Relaxed structures: GaAs0.875P0.125/In0.8125Ga0.1875P on GaAs(001)

Each layer is strained to the substrate's lattice, and an alloy is one quasirandom cell.

A superlattice of the two layers (As21Ga29In19P27), relaxed in r2SCAN:
96
Lattice="7.9917 0 0 0 7.9917 0 0 0 34.6648" pbc="T T T"
Ga 7.965 7.97 0.642
Ga 4.063 4.013 0.725
Ga 7.925 4.011 0.719
Ga 4.025 7.969 0.689
As 1.995 4.017 2.067
P 5.997 3.998 2.113
As 1.988 7.967 2.052
As 6.007 7.989 2.106
Ga 1.991 1.997 3.456
Ga 6 2.043 3.469
Ga 5.997 5.949 3.47
Ga 1.994 5.993 3.492
As 0.003 2.005 4.896
As 3.992 2.002 4.873
As 4 5.989 4.887
As 7.987 5.987 4.894
Ga 3.999 0.003 6.29
Ga 0.005 4.004 6.314
Ga 3.992 3.993 6.298
Ga 7.989 7.985 6.305
As 2.004 4.004 7.722
As 5.988 4.002 7.715
As 2.005 7.984 7.718
As 5.986 7.986 7.712
Ga 1.997 2.002 9.121
Ga 5.994 1.996 9.11
Ga 5.95 5.996 9.143
Ga 2.041 5.989 9.156
As 4.001 2.005 10.515
As 7.985 1.997 10.53
P 4.001 5.987 10.514
As 7.986 5.996 10.529
Ga 0.001 0.001 11.947
Ga 4.035 4.04 11.897
Ga 7.948 3.997 11.942
Ga 3.996 7.948 11.863
As 2.033 0.002 13.327
As 2.007 3.997 13.293
P 5.98 4.004 13.275
As 5.959 7.988 13.311
Ga 2.032 2.018 14.739
Ga 5.961 2.062 14.658
Ga 5.975 5.934 14.662
Ga 2.016 5.979 14.715
As 7.975 5.999 16.039
As 7.96 1.994 16.056
As 4.012 5.898 16.121
As 4.032 2.101 16.165
Ga 4.021 4.024 17.68
In 7.967 4.01 17.675
In 4.03 7.973 17.668
In 7.942 7.976 17.707
P 2.098 4 19.04
P 5.896 4.09 19.147
P 2.01 0.005 19.153
P 5.962 7.886 19.285
In 2.043 2.038 20.626
In 5.955 2.033 20.64
Ga 5.947 5.947 20.644
In 2.028 5.961 20.627
P 7.89 5.974 22.004
P 0.008 2.003 22.096
P 4.081 5.894 22.124
P 3.994 2.097 22.218
Ga 4.012 4.014 23.584
In 7.979 4.012 23.59
In 4.009 7.97 23.59
In 7.974 7.964 23.587
P 2.104 4.011 24.989
P 5.89 3.998 25.012
P 5.982 -0.001 25.136
P 2.007 7.985 25.112
In 2.046 2.043 26.602
In 5.954 2.04 26.605
In 2.044 5.956 26.598
In 5.951 5.953 26.603
P 7.987 2.016 28.084
P 0.002 5.973 28.058
P 4.012 2.101 28.224
P 3.997 5.895 28.198
Ga 4.015 4.016 29.63
In 7.974 4.011 29.618
In 4.009 7.978 29.629
In 7.973 7.974 29.585
P 2.097 3.997 31.002
P 1.983 0.005 31.107
P 5.9 4.09 31.09
P 6.004 7.887 31.173
In 2.017 2.035 32.582
In 5.977 2.013 32.55
In 2.011 5.963 32.578
Ga 5.975 5.969 32.56
P 4.1 5.982 34.025
P 7.884 5.958 33.99
P 4.012 2.004 34.12
P 7.978 2.024 34.082
